Relaxed structures: Fm-3m Pt(100) on I4/mcm TlInSe2(110)

15 cells of Pt(100) on 3 of TlInSe2(110), with [035] along [1-10]; the film is strained by +2.6% and −1.4% in the plane and −0.9% along its normal. The learned potential PET-MAD placed the film on the substrate, for up to three pairs of terminations. DFT then relaxed up to 6 Å on each side of the interface, with the rest of the substrate held and the rest of the film rigid, and the same atoms of each slab alone.

The interface (In24Pt90Se48Tl24), relaxed in r2SCAN+rVV10:
186
Lattice="-9.7794 5.8835 0 -0.4198 -11.767 0 0 0 48" pbc="T T F"
Tl -4.439 -7.411 7.339
Tl -7.558 -1.527 7.339
Tl -0.899 -1.527 7.339
Se -5.977 -4.42 7.851
Se -9.097 1.463 7.851
Se -2.438 1.463 7.851
In -1.911 -8.897 9.824
Se -2.818 -6.419 9.847
In -6.948 -5.819 9.82
In -0.289 -5.819 9.82
In -5.031 -3.014 9.824
Se -5.938 -0.535 9.847
In -3.409 0.064 9.82
In -8.151 2.87 9.824
Se -9.058 5.348 9.847
Se -6.04 -8.302 9.862
Se -9.16 -2.418 9.862
Se -2.5 -2.418 9.862
Se -5.988 -4.419 11.82
Se -9.108 1.464 11.82
Se -2.449 1.464 11.82
Tl -4.425 -7.354 12.716
Tl -9.314 -4.413 12.716
Tl -2.655 -4.413 12.716
Tl -7.544 -1.471 12.716
Tl -0.885 -1.471 12.716
Tl -5.775 1.471 12.716
Se -1.095 -7.354 13.588
Se -4.215 -1.471 13.588
Se -7.335 4.413 13.588
In -1.98 -8.825 15.569
In -6.869 -5.884 15.569
In -0.21 -5.884 15.569
Se -4.287 -5.434 15.569
Se -7.682 -3.391 15.569
Se -1.023 -3.391 15.569
In -5.1 -2.942 15.569
In -3.33 0 15.569
Se -7.407 0.449 15.569
Se -0.747 0.449 15.569
Se -4.143 2.492 15.569
In -8.22 2.942 15.569
Se -1.095 -7.354 17.551
Se -4.215 -1.471 17.551
Se -7.335 4.413 17.551
Tl -4.425 -7.354 18.422
Tl -9.314 -4.413 18.422
Tl -2.655 -4.413 18.422
Tl -7.544 -1.471 18.422
Tl -0.885 -1.471 18.422
Tl -5.775 1.471 18.422
Se -5.984 -4.413 19.294
Se -9.104 1.471 19.294
Se -2.445 1.471 19.294
In -1.98 -8.825 21.276
Se -2.793 -6.333 21.276
In -6.869 -5.884 21.276
In -0.21 -5.884 21.276
In -5.1 -2.942 21.276
Se -9.176 -2.492 21.276
Se -2.517 -2.492 21.276
Se -5.913 -0.449 21.276
In -3.33 0 21.276
In -8.22 2.942 21.276
Se -5.637 3.391 21.276
Se -9.033 5.434 21.276
Se -5.984 -4.413 23.257
Se -9.104 1.471 23.257
Se -2.445 1.471 23.257
Tl -4.425 -7.354 24.129
Tl -9.314 -4.413 24.129
Tl -2.655 -4.413 24.129
Tl -7.544 -1.471 24.129
Tl -0.885 -1.471 24.129
Tl -5.775 1.471 24.129
Se -1.097 -7.345 24.827
Se -7.764 -7.294 24.971
In -2.036 -8.992 26.631
Se -7.663 0.654 26.583
In -0.493 -5.7 26.813
Se -1.288 -3.25 26.807
In -8.552 3.129 26.85
In -6.622 -5.933 26.911
Se -4.15 -5.387 26.879
Se -4.606 -1.346 26.899
Se -7.855 -3.646 27
Se -1 0.292 26.989
Se -4.561 -9.232 27.051
Se -0.731 -7.558 28.575
In -3.375 0.297 28.611
In -6.127 -2.472 28.662
Se -7.343 4.19 28.931
Tl -3.794 -7.138 28.954
Tl -9.412 -4.802 29.034
Tl -6.956 0.692 29.163
Se -2.955 -3.233 29.578
Pt -1.202 -7.066 30.892
Pt -7.025 -1.317 30.935
Pt -2.939 -1.15 30.892
Pt -4.803 0.827 30.861
Pt -6.76 2.777 30.904
Pt -8.847 4.732 30.851
Pt -1.45 -10.957 30.998
Pt -3.28 -9.017 30.966
Pt -3.142 -5.184 31.036
Pt -7.134 -5.069 31.049
Pt -5.081 -3.232 30.952
Pt -0.975 -3.173 30.984
Pt -8.965 0.719 31.04
Pt -5.264 -7.02 31.148
Pt -9.061 -3.113 31.115
Pt -4.965 -1.167 32.904
Pt -0.943 -1.188 32.914
Pt -2.935 0.745 32.912
Pt -6.869 0.802 32.857
Pt -8.834 2.741 32.896
Pt -1.294 -9.029 32.974
Pt -7.225 -7.09 32.972
Pt -3.168 -7.066 32.971
Pt -1.12 -5.151 32.962
Pt -9.137 -5.129 32.965
Pt -5.119 -5.092 33.028
Pt -6.998 -3.124 32.986
Pt -3.042 -3.126 32.969
Pt -8.955 -1.192 32.987
Pt -4.843 2.714 32.972
Pt -1.336 -11.007 34.886
Pt -3.259 -9.05 34.899
Pt -5.183 -7.083 34.915
Pt -1.183 -7.076 34.914
Pt -7.119 -5.111 34.908
Pt -3.1 -5.103 34.906
Pt -9.04 -3.151 34.901
Pt -1.036 -3.152 34.885
Pt -5.022 -3.122 34.909
Pt -6.948 -1.156 34.882
Pt -2.957 -1.179 34.881
Pt -8.88 0.787 34.876
Pt -4.906 0.768 34.882
Pt -6.834 2.722 34.895
Pt -8.764 4.679 34.895
Pt -1.252 -9.032 36.824
Pt -7.175 -7.071 36.824
Pt -3.18 -7.071 36.824
Pt -9.103 -5.11 36.824
Pt -5.107 -5.11 36.824
Pt -1.112 -5.11 36.824
Pt -7.035 -3.149 36.824
Pt -3.04 -3.148 36.824
Pt -8.963 -1.187 36.824
Pt -4.968 -1.187 36.824
Pt -0.972 -1.187 36.824
Pt -6.896 0.774 36.824
Pt -2.9 0.774 36.824
Pt -8.823 2.735 36.824
Pt -4.828 2.735 36.824
Pt -1.321 -10.993 38.765
Pt -3.249 -9.032 38.765
Pt -5.177 -7.071 38.765
Pt -1.181 -7.071 38.765
Pt -7.105 -5.109 38.765
Pt -3.109 -5.109 38.765
Pt -9.032 -3.148 38.765
Pt -5.037 -3.148 38.765
Pt -1.041 -3.148 38.765
Pt -6.965 -1.187 38.765
Pt -2.969 -1.187 38.765
Pt -8.892 0.774 38.765
Pt -4.897 0.774 38.765
Pt -6.825 2.735 38.765
Pt -8.752 4.696 38.765
Pt -1.251 -9.031 40.658
Pt -7.174 -7.07 40.658
Pt -3.179 -7.07 40.658
Pt -9.102 -5.108 40.658
Pt -5.107 -5.108 40.658
Pt -1.111 -5.108 40.658
Pt -7.035 -3.147 40.658
Pt -3.039 -3.147 40.658
Pt -8.962 -1.186 40.658
Pt -4.967 -1.186 40.658
Pt -0.971 -1.186 40.658
Pt -6.895 0.775 40.658
Pt -2.899 0.775 40.658
Pt -8.822 2.736 40.658
Pt -4.827 2.736 40.658

The strained slab of Fm-3m Pt(100) alone (Pt90), relaxed in r2SCAN+rVV10:
90
Lattice="-9.7794 5.8835 0 -0.4198 -11.767 0 0 0 23.04" pbc="T T F"
Pt -1.321 -10.992 6.737
Pt -3.249 -9.031 6.737
Pt -5.178 -7.071 6.737
Pt -1.183 -7.072 6.737
Pt -7.106 -5.11 6.737
Pt -3.11 -5.11 6.737
Pt -9.034 -3.15 6.737
Pt -5.037 -3.149 6.737
Pt -1.041 -3.148 6.737
Pt -6.965 -1.187 6.737
Pt -2.969 -1.187 6.737
Pt -8.893 0.774 6.737
Pt -4.897 0.774 6.737
Pt -6.825 2.735 6.737
Pt -8.753 4.697 6.737
Pt -1.253 -9.032 8.629
Pt -7.176 -7.071 8.628
Pt -3.181 -7.071 8.628
Pt -9.104 -5.11 8.629
Pt -5.109 -5.109 8.628
Pt -1.113 -5.11 8.627
Pt -7.037 -3.148 8.627
Pt -3.04 -3.148 8.627
Pt -8.964 -1.187 8.627
Pt -4.968 -1.187 8.627
Pt -0.973 -1.187 8.628
Pt -6.896 0.774 8.627
Pt -2.901 0.774 8.628
Pt -8.824 2.735 8.628
Pt -4.829 2.735 8.628
Pt -1.324 -10.993 10.557
Pt -3.252 -9.032 10.557
Pt -5.18 -7.07 10.557
Pt -1.184 -7.07 10.557
Pt -7.108 -5.109 10.557
Pt -3.112 -5.109 10.557
Pt -9.036 -3.148 10.557
Pt -5.04 -3.148 10.557
Pt -1.044 -3.149 10.557
Pt -6.968 -1.187 10.557
Pt -2.972 -1.187 10.557
Pt -8.896 0.774 10.557
Pt -4.9 0.774 10.557
Pt -6.828 2.735 10.557
Pt -8.756 4.696 10.557
Pt -1.255 -9.032 12.489
Pt -7.178 -7.071 12.489
Pt -3.183 -7.071 12.489
Pt -9.106 -5.109 12.489
Pt -5.111 -5.109 12.489
Pt -1.115 -5.109 12.489
Pt -7.038 -3.148 12.489
Pt -3.043 -3.148 12.489
Pt -8.966 -1.187 12.489
Pt -4.971 -1.187 12.489
Pt -0.975 -1.187 12.489
Pt -6.899 0.774 12.489
Pt -2.903 0.774 12.489
Pt -8.826 2.735 12.489
Pt -4.831 2.735 12.489
Pt -1.324 -10.993 14.429
Pt -3.252 -9.031 14.429
Pt -5.18 -7.07 14.429
Pt -1.184 -7.07 14.429
Pt -7.108 -5.109 14.429
Pt -3.112 -5.109 14.429
Pt -9.035 -3.148 14.429
Pt -5.04 -3.148 14.429
Pt -1.044 -3.148 14.429
Pt -6.968 -1.187 14.429
Pt -2.972 -1.187 14.429
Pt -8.895 0.774 14.429
Pt -4.9 0.774 14.429
Pt -6.828 2.736 14.429
Pt -8.756 4.697 14.429
Pt -1.254 -9.03 16.322
Pt -7.177 -7.069 16.322
Pt -3.182 -7.069 16.322
Pt -9.105 -5.108 16.322
Pt -5.11 -5.108 16.322
Pt -1.114 -5.108 16.322
Pt -7.038 -3.147 16.322
Pt -3.042 -3.147 16.322
Pt -8.965 -1.186 16.322
Pt -4.97 -1.186 16.322
Pt -0.974 -1.186 16.322
Pt -6.898 0.775 16.322
Pt -2.902 0.775 16.322
Pt -8.825 2.737 16.322
Pt -4.83 2.737 16.322
